Relaxed structures from a DFT study of IrCl3 adsorbed on Si-terminated IrSi(011) (axes b < a < c)

They can include metastable forms and reference structures, such as a clean host or a free molecule. Learned potentials proposed many of the starting structures, and made any amorphous part.

A slab (Cl3Ir49Si48), relaxed in rev-vdW-DF2 with the first 48 atoms held:
100
Lattice="13.176 0 0 -5.5698 11.9409 0 0 0 25" pbc="T T F"
Si 6.923 2.416 6
Si -0.296 2.818 6
Si 2.237 5.401 6
Si 8.194 5.803 6
Si -2.449 8.386 6
Si 3.507 8.788 6
Si 6.04 11.371 6
Si -1.179 11.774 6
Ir 0.398 0.6 6.788
Ir 4.62 2.107 6.788
Ir 8.888 3.585 6.788
Ir -0.066 5.092 6.788
Ir 4.201 6.571 6.788
Ir 8.423 8.078 6.788
Ir -0.485 9.556 6.788
Ir 3.737 11.063 6.788
Ir 6.696 0.194 7.05
Ir 10.963 1.672 7.05
Ir 2.009 3.179 7.05
Ir 6.277 4.657 7.05
Ir -2.677 6.164 7.05
Ir 1.59 7.643 7.05
Ir 5.812 9.15 7.05
Ir -3.096 10.628 7.05
Si 2.703 0.961 7.837
Si 8.66 1.364 7.837
Si 11.193 3.947 7.837
Si 3.973 4.349 7.837
Si 6.506 6.932 7.837
Si -0.713 7.334 7.837
Si 1.82 9.917 7.837
Si 7.777 10.319 7.837
Si 12.434 0.724 8.916
Si 5.215 1.126 8.916
Si 7.747 3.709 8.916
Si 0.528 4.111 8.916
Si 3.061 6.694 8.916
Si 9.018 7.096 8.916
Si -1.625 9.68 8.916
Si 4.331 10.082 8.916
Ir 10.131 0.415 9.704
Ir 1.222 1.894 9.704
Ir 5.444 3.401 9.704
Ir 9.712 4.879 9.704
Ir 0.758 6.386 9.704
Ir 5.025 7.864 9.704
Ir -3.929 9.371 9.704
Ir 0.339 10.849 9.704
Ir 7.55 1.532 9.944
Ir -1.368 2.992 9.926
Ir 2.837 4.487 9.901
Ir 7.108 5.952 9.912
Ir -1.849 7.473 9.937
Ir 2.435 8.954 9.917
Ir 6.642 10.456 9.9
Ir -2.256 11.938 9.917
Si 3.511 2.273 10.745
Si 0.149 8.622 10.744
Si 2.633 11.23 10.749
Si -4.554 11.604 10.744
Si 9.534 2.672 10.765
Si -1.225 5.288 10.778
Si 4.805 5.648 10.753
Si 7.321 8.229 10.764
Si 8.603 5.16 11.765
Si 0.105 2.133 11.867
Si 6.11 2.51 11.858
Si 1.494 5.52 11.873
Si 3.961 8.109 11.921
Si -3.229 8.467 11.897
Si -0.762 11.111 11.893
Si 5.268 11.467 11.882
Ir 6.862 0.3 12.603
Ir 10.943 1.891 12.586
Ir 2.169 3.288 12.563
Ir 6.284 4.861 12.607
Ir 1.627 7.839 12.604
Ir 6.012 9.256 12.553
Ir -3.076 10.81 12.59
Ir -2.563 6.305 12.719
Ir 4.211 1.368 12.816
Ir 8.277 2.871 12.767
Ir -0.469 4.335 12.759
Ir 3.709 5.891 12.802
Ir -0.985 8.859 12.79
Ir 3.343 10.312 12.801
Ir 7.499 11.849 12.806
Ir 7.994 7.318 12.902
Si 9.101 0.666 13.43
Si 1.864 1.076 13.411
Si 4.406 3.655 13.444
Si -0.269 6.615 13.396
Si 0.988 10.031 13.401
Si 8.224 9.607 13.463
Si 5.648 7.08 13.671
Si 10.814 3.775 14.085
Ir 8.83 4.941 14.16
Cl 5.304 7.34 15.707
Cl -1.558 3.432 15.987
Cl 7.896 4.802 16.199

A slab (Cl3Ir49Si48), relaxed in rev-vdW-DF2 with the first 48 atoms held:
100
Lattice="13.176 0 0 -5.5698 11.9409 0 0 0 25" pbc="T T F"
Si 6.923 2.416 6
Si -0.296 2.818 6
Si 2.237 5.401 6
Si 8.194 5.803 6
Si -2.449 8.386 6
Si 3.507 8.788 6
Si 6.04 11.371 6
Si -1.179 11.774 6
Ir 0.398 0.6 6.788
Ir 4.62 2.107 6.788
Ir 8.888 3.585 6.788
Ir -0.066 5.092 6.788
Ir 4.201 6.571 6.788
Ir 8.423 8.078 6.788
Ir -0.485 9.556 6.788
Ir 3.737 11.063 6.788
Ir 6.696 0.194 7.05
Ir 10.963 1.672 7.05
Ir 2.009 3.179 7.05
Ir 6.277 4.657 7.05
Ir -2.677 6.164 7.05
Ir 1.59 7.643 7.05
Ir 5.812 9.15 7.05
Ir -3.096 10.628 7.05
Si 2.703 0.961 7.837
Si 8.66 1.364 7.837
Si 11.193 3.947 7.837
Si 3.973 4.349 7.837
Si 6.506 6.932 7.837
Si -0.713 7.334 7.837
Si 1.82 9.917 7.837
Si 7.777 10.319 7.837
Si 12.434 0.724 8.916
Si 5.215 1.126 8.916
Si 7.747 3.709 8.916
Si 0.528 4.111 8.916
Si 3.061 6.694 8.916
Si 9.018 7.096 8.916
Si -1.625 9.68 8.916
Si 4.331 10.082 8.916
Ir 10.131 0.415 9.704
Ir 1.222 1.894 9.704
Ir 5.444 3.401 9.704
Ir 9.712 4.879 9.704
Ir 0.758 6.386 9.704
Ir 5.025 7.864 9.704
Ir -3.929 9.371 9.704
Ir 0.339 10.849 9.704
Ir 7.511 1.496 9.897
Ir 11.793 2.961 9.889
Ir 2.843 4.495 9.912
Ir 7.113 5.954 9.915
Ir -1.851 7.475 9.911
Ir 2.42 8.934 9.909
Ir 6.666 10.478 9.937
Ir -2.26 11.928 9.912
Si 3.521 2.269 10.731
Si 9.47 2.664 10.713
Si -1.183 5.258 10.714
Si 4.826 5.63 10.749
Si 7.331 8.231 10.728
Si 0.128 8.62 10.747
Si 2.613 11.222 10.727
Si -4.519 11.589 10.759
Si 0.085 2.106 11.771
Si 6.133 2.481 11.896
Si 8.607 5.08 11.918
Si 1.443 5.489 11.862
Si 3.886 8.086 11.88
Si -3.241 8.452 11.891
Si -0.813 11.077 11.894
Si 5.158 11.387 11.854
Ir 6.833 0.263 12.543
Ir 10.964 1.751 12.485
Ir 2.12 3.249 12.502
Ir 5.958 9.201 12.547
Ir 6.289 4.802 12.592
Ir -2.529 6.199 12.574
Ir 1.582 7.798 12.607
Ir -3.14 10.823 12.647
Ir 4.156 1.331 12.792
Ir 8.397 2.829 12.796
Ir -0.497 4.302 12.77
Ir 3.682 5.849 12.807
Ir 8.005 7.287 12.787
Ir -1.02 8.839 12.798
Ir 3.281 10.273 12.761
Ir 7.37 11.801 12.754
Si 4.376 3.604 13.417
Si -0.299 6.577 13.428
Si 5.664 7.007 13.405
Si 8.186 9.576 13.434
Si 0.952 10.01 13.433
Si 9.057 0.604 13.629
Si 10.387 3.966 13.579
Si 1.925 0.991 13.68
Ir -0.179 2.035 14.251
Cl 11.405 3.392 15.605
Cl 9.225 0.474 15.705
Cl 1.585 1.314 15.876

A slab (Cl3Ir49Si48), relaxed in rev-vdW-DF2 with the first 48 atoms held:
100
Lattice="13.176 0 0 -5.5698 11.9409 0 0 0 25" pbc="T T F"
Si 6.923 2.416 6
Si -0.296 2.818 6
Si 2.237 5.401 6
Si 8.194 5.803 6
Si -2.449 8.386 6
Si 3.507 8.788 6
Si 6.04 11.371 6
Si -1.179 11.774 6
Ir 0.398 0.6 6.788
Ir 4.62 2.107 6.788
Ir 8.888 3.585 6.788
Ir -0.066 5.092 6.788
Ir 4.201 6.571 6.788
Ir 8.423 8.078 6.788
Ir -0.485 9.556 6.788
Ir 3.737 11.063 6.788
Ir 6.696 0.194 7.05
Ir 10.963 1.672 7.05
Ir 2.009 3.179 7.05
Ir 6.277 4.657 7.05
Ir -2.677 6.164 7.05
Ir 1.59 7.643 7.05
Ir 5.812 9.15 7.05
Ir -3.096 10.628 7.05
Si 2.703 0.961 7.837
Si 8.66 1.364 7.837
Si 11.193 3.947 7.837
Si 3.973 4.349 7.837
Si 6.506 6.932 7.837
Si -0.713 7.334 7.837
Si 1.82 9.917 7.837
Si 7.777 10.319 7.837
Si 12.434 0.724 8.916
Si 5.215 1.126 8.916
Si 7.747 3.709 8.916
Si 0.528 4.111 8.916
Si 3.061 6.694 8.916
Si 9.018 7.096 8.916
Si -1.625 9.68 8.916
Si 4.331 10.082 8.916
Ir 10.131 0.415 9.704
Ir 1.222 1.894 9.704
Ir 5.444 3.401 9.704
Ir 9.712 4.879 9.704
Ir 0.758 6.386 9.704
Ir 5.025 7.864 9.704
Ir -3.929 9.371 9.704
Ir 0.339 10.849 9.704
Ir 7.527 1.501 9.909
Ir -1.372 2.977 9.908
Ir 2.84 4.489 9.918
Ir 7.111 5.946 9.903
Ir -1.851 7.475 9.904
Ir 2.424 8.949 9.914
Ir 6.636 10.46 9.89
Ir -2.274 11.923 9.926
Si 3.511 2.266 10.746
Si 9.496 2.66 10.74
Si -1.169 5.259 10.733
Si 4.817 5.636 10.747
Si 7.331 8.244 10.685
Si 0.124 8.625 10.742
Si 2.628 11.222 10.746
Si -4.575 11.594 10.806
Si 5.269 11.461 11.833
Si 0.131 2.111 11.871
Si 6.144 2.502 11.882
Si 8.603 5.106 11.871
Si 1.468 5.483 11.884
Si 3.913 8.111 11.89
Si -3.247 8.499 11.886
Si -0.802 11.096 11.885
Ir 10.976 1.877 12.532
Ir 5.943 9.234 12.483
Ir 6.847 0.284 12.579
Ir 2.164 3.263 12.602
Ir 6.289 4.84 12.578
Ir -2.523 6.263 12.553
Ir 1.608 7.832 12.585
Ir 7.999 7.305 12.701
Ir -3.111 10.783 12.666
Ir 4.207 1.348 12.807
Ir 8.377 2.888 12.826
Ir -0.484 4.326 12.792
Ir 3.706 5.889 12.806
Ir -1.002 8.856 12.81
Ir 3.332 10.323 12.824
Ir 7.49 11.848 12.919
Si 9.091 0.658 13.389
Si 4.422 3.638 13.425
Si 10.357 4.064 13.423
Si -0.272 6.609 13.4
Si 0.98 10.018 13.415
Si 1.907 1.05 13.458
Si 5.715 7.029 13.506
Si 8.25 9.511 13.664
Ir 6.487 9.864 15.109
Cl 11.913 0.226 15.166
Cl 5.968 7.564 15.605
Cl 6.708 9.979 17.413

A slab (Cl3Ir49Si48), relaxed in rev-vdW-DF2 with the first 48 atoms held:
100
Lattice="13.176 0 0 -5.5698 11.9409 0 0 0 25" pbc="T T F"
Si 6.923 2.416 6
Si -0.296 2.818 6
Si 2.237 5.401 6
Si 8.194 5.803 6
Si -2.449 8.386 6
Si 3.507 8.788 6
Si 6.04 11.371 6
Si -1.179 11.774 6
Ir 0.398 0.6 6.788
Ir 4.62 2.107 6.788
Ir 8.888 3.585 6.788
Ir -0.066 5.092 6.788
Ir 4.201 6.571 6.788
Ir 8.423 8.078 6.788
Ir -0.485 9.556 6.788
Ir 3.737 11.063 6.788
Ir 6.696 0.194 7.05
Ir 10.963 1.672 7.05
Ir 2.009 3.179 7.05
Ir 6.277 4.657 7.05
Ir -2.677 6.164 7.05
Ir 1.59 7.643 7.05
Ir 5.812 9.15 7.05
Ir -3.096 10.628 7.05
Si 2.703 0.961 7.837
Si 8.66 1.364 7.837
Si 11.193 3.947 7.837
Si 3.973 4.349 7.837
Si 6.506 6.932 7.837
Si -0.713 7.334 7.837
Si 1.82 9.917 7.837
Si 7.777 10.319 7.837
Si 12.434 0.724 8.916
Si 5.215 1.126 8.916
Si 7.747 3.709 8.916
Si 0.528 4.111 8.916
Si 3.061 6.694 8.916
Si 9.018 7.096 8.916
Si -1.625 9.68 8.916
Si 4.331 10.082 8.916
Ir 10.131 0.415 9.704
Ir 1.222 1.894 9.704
Ir 5.444 3.401 9.704
Ir 9.712 4.879 9.704
Ir 0.758 6.386 9.704
Ir 5.025 7.864 9.704
Ir -3.929 9.371 9.704
Ir 0.339 10.849 9.704
Ir 7.522 1.5 9.903
Ir -1.383 2.972 9.917
Ir 2.822 4.471 9.88
Ir 7.102 5.957 9.94
Ir -1.846 7.478 9.91
Ir 2.431 8.945 9.91
Ir 6.641 10.468 9.892
Ir -2.258 11.933 9.921
Si 3.515 2.276 10.718
Si -1.159 5.254 10.729
Si 7.301 8.258 10.704
Si 0.143 8.616 10.736
Si 2.639 11.226 10.733
Si 9.492 2.645 10.776
Si 4.725 5.678 10.797
Si -4.555 11.605 10.756
Si 0.105 2.142 11.879
Si 6.143 2.5 11.867
Si 8.592 5.112 11.853
Si 1.54 5.497 11.87
Si 3.969 8.091 11.913
Si -3.211 8.488 11.88
Si -0.764 11.064 11.872
Si 5.271 11.485 11.879
Ir 2.206 3.276 12.539
Ir 6.255 4.838 12.494
Ir 5.993 9.264 12.528
Ir 6.863 0.29 12.57
Ir 10.982 1.873 12.638
Ir -2.512 6.258 12.554
Ir 1.641 7.834 12.575
Ir -3.074 10.803 12.615
Ir 7.992 7.296 12.721
Ir 4.202 1.301 12.751
Ir 8.376 2.917 12.849
Ir -0.453 4.344 12.785
Ir -0.975 8.845 12.811
Ir 3.334 10.301 12.789
Ir 7.504 11.859 12.826
Ir 3.773 5.963 13.023
Si 9.103 0.646 13.415
Si 1.879 1.068 13.425
Si 10.38 4.072 13.42
Si -0.236 6.612 13.389
Si 8.216 9.584 13.411
Si 1.002 10.021 13.425
Si 4.405 3.5 13.531
Si 5.79 7.112 13.728
Ir 5.296 4.911 15.044
Cl 3.126 5.707 15.505
Cl 7.163 3.85 15.764
Cl 6.027 7.515 15.832

A slab (Cl3Ir49Si48), relaxed in rev-vdW-DF2 with the first 48 atoms held:
100
Lattice="13.176 0 0 -5.5698 11.9409 0 0 0 25" pbc="T T F"
Si 6.923 2.416 6
Si -0.296 2.818 6
Si 2.237 5.401 6
Si 8.194 5.803 6
Si -2.449 8.386 6
Si 3.507 8.788 6
Si 6.04 11.371 6
Si -1.179 11.774 6
Ir 0.398 0.6 6.788
Ir 4.62 2.107 6.788
Ir 8.888 3.585 6.788
Ir -0.066 5.092 6.788
Ir 4.201 6.571 6.788
Ir 8.423 8.078 6.788
Ir -0.485 9.556 6.788
Ir 3.737 11.063 6.788
Ir 6.696 0.194 7.05
Ir 10.963 1.672 7.05
Ir 2.009 3.179 7.05
Ir 6.277 4.657 7.05
Ir -2.677 6.164 7.05
Ir 1.59 7.643 7.05
Ir 5.812 9.15 7.05
Ir -3.096 10.628 7.05
Si 2.703 0.961 7.837
Si 8.66 1.364 7.837
Si 11.193 3.947 7.837
Si 3.973 4.349 7.837
Si 6.506 6.932 7.837
Si -0.713 7.334 7.837
Si 1.82 9.917 7.837
Si 7.777 10.319 7.837
Si 12.434 0.724 8.916
Si 5.215 1.126 8.916
Si 7.747 3.709 8.916
Si 0.528 4.111 8.916
Si 3.061 6.694 8.916
Si 9.018 7.096 8.916
Si -1.625 9.68 8.916
Si 4.331 10.082 8.916
Ir 10.131 0.415 9.704
Ir 1.222 1.894 9.704
Ir 5.444 3.401 9.704
Ir 9.712 4.879 9.704
Ir 0.758 6.386 9.704
Ir 5.025 7.864 9.704
Ir -3.929 9.371 9.704
Ir 0.339 10.849 9.704
Ir 7.527 1.495 9.913
Ir -1.374 2.983 9.914
Ir 2.844 4.498 9.921
Ir 7.097 5.934 9.878
Ir -1.847 7.486 9.908
Ir 2.417 8.937 9.903
Ir 6.646 10.459 9.906
Ir -2.262 11.934 9.929
Si 9.497 2.66 10.744
Si -1.174 5.27 10.742
Si 7.387 8.188 10.743
Si 3.511 2.282 10.758
Si 4.817 5.644 10.756
Si 0.123 8.635 10.758
Si 2.65 11.197 10.802
Si -4.537 11.592 10.766
Si 5.27 11.501 11.843
Si 0.142 2.214 11.879
Si 6.161 2.535 11.878
Si 8.599 5.212 11.857
Si 1.464 5.532 11.884
Si 3.912 8.158 11.865
Si -3.25 8.56 11.908
Si -0.77 11.146 11.896
Ir 6.019 9.262 12.427
Ir 6.885 0.326 12.61
Ir 11.001 1.909 12.591
Ir 2.189 3.332 12.631
Ir 6.305 4.909 12.584
Ir -2.504 6.325 12.565
Ir 1.624 7.88 12.601
Ir -3.078 10.859 12.685
Ir 4.226 1.401 12.826
Ir 8.388 2.955 12.814
Ir -0.474 4.391 12.822
Ir 3.697 5.926 12.826
Ir -0.99 8.904 12.831
Ir 7.485 11.89 12.798
Ir 8.039 7.401 12.92
Ir 3.388 10.366 12.959
Si 9.123 0.743 13.424
Si 1.87 1.119 13.429
Si 4.445 3.683 13.434
Si 10.366 4.114 13.396
Si -0.256 6.671 13.439
Si 1.008 10.063 13.426
Si 5.652 7.056 13.513
Si 8.172 9.714 13.605
Ir 6.613 8.539 15.098
Cl 4.516 9.734 15.23
Cl 8.396 7.016 15.476
Cl 6.597 8.894 17.342

A slab (Cl3Ir49Si48), relaxed in rev-vdW-DF2 with the first 48 atoms held:
100
Lattice="13.176 0 0 -5.5698 11.9409 0 0 0 25" pbc="T T F"
Si 6.923 2.416 6
Si -0.296 2.818 6
Si 2.237 5.401 6
Si 8.194 5.803 6
Si -2.449 8.386 6
Si 3.507 8.788 6
Si 6.04 11.371 6
Si -1.179 11.774 6
Ir 0.398 0.6 6.788
Ir 4.62 2.107 6.788
Ir 8.888 3.585 6.788
Ir -0.066 5.092 6.788
Ir 4.201 6.571 6.788
Ir 8.423 8.078 6.788
Ir -0.485 9.556 6.788
Ir 3.737 11.063 6.788
Ir 6.696 0.194 7.05
Ir 10.963 1.672 7.05
Ir 2.009 3.179 7.05
Ir 6.277 4.657 7.05
Ir -2.677 6.164 7.05
Ir 1.59 7.643 7.05
Ir 5.812 9.15 7.05
Ir -3.096 10.628 7.05
Si 2.703 0.961 7.837
Si 8.66 1.364 7.837
Si 11.193 3.947 7.837
Si 3.973 4.349 7.837
Si 6.506 6.932 7.837
Si -0.713 7.334 7.837
Si 1.82 9.917 7.837
Si 7.777 10.319 7.837
Si 12.434 0.724 8.916
Si 5.215 1.126 8.916
Si 7.747 3.709 8.916
Si 0.528 4.111 8.916
Si 3.061 6.694 8.916
Si 9.018 7.096 8.916
Si -1.625 9.68 8.916
Si 4.331 10.082 8.916
Ir 10.131 0.415 9.704
Ir 1.222 1.894 9.704
Ir 5.444 3.401 9.704
Ir 9.712 4.879 9.704
Ir 0.758 6.386 9.704
Ir 5.025 7.864 9.704
Ir -3.929 9.371 9.704
Ir 0.339 10.849 9.704
Ir 7.509 1.485 9.879
Ir 11.788 2.971 9.941
Ir 2.84 4.492 9.91
Ir 7.118 5.96 9.91
Ir -1.849 7.482 9.892
Ir 2.428 8.948 9.921
Ir 6.638 10.456 9.902
Ir -2.267 11.928 9.917
Si 3.527 2.269 10.729
Si -1.188 5.272 10.704
Si 4.829 5.631 10.736
Si 7.325 8.241 10.733
Si 2.633 11.232 10.717
Si 9.411 2.692 10.798
Si 0.131 8.62 10.756
Si -4.568 11.601 10.775
Si 0.102 2.127 11.853
Si 6.227 2.511 11.869
Si 8.655 5.106 11.913
Si 1.475 5.503 11.88
Si 3.922 8.079 11.872
Si -3.219 8.5 11.879
Si -0.778 11.098 11.879
Si 5.259 11.457 11.868
Ir 6.893 0.29 12.537
Ir 10.94 1.853 12.497
Ir -2.496 6.279 12.528
Ir 2.174 3.273 12.553
Ir 6.327 4.849 12.575
Ir 1.612 7.818 12.616
Ir 5.979 9.246 12.57
Ir -3.078 10.829 12.637
Ir -0.498 4.311 12.722
Ir 4.234 1.359 12.784
Ir 3.711 5.86 12.81
Ir 8.02 7.315 12.789
Ir -0.985 8.874 12.826
Ir 3.318 10.257 12.751
Ir 7.492 11.872 12.847
Ir 8.46 2.979 13.023
Si 1.89 1.087 13.42
Si 4.45 3.627 13.388
Si -0.273 6.599 13.412
Si 5.688 7.036 13.425
Si 8.22 9.601 13.415
Si 0.996 10.024 13.425
Si 9.091 0.515 13.533
Si 10.477 4.128 13.728
Ir 9.977 1.926 15.046
Cl 7.808 2.727 15.502
Cl 11.84 0.866 15.774
Cl 10.712 4.53 15.832
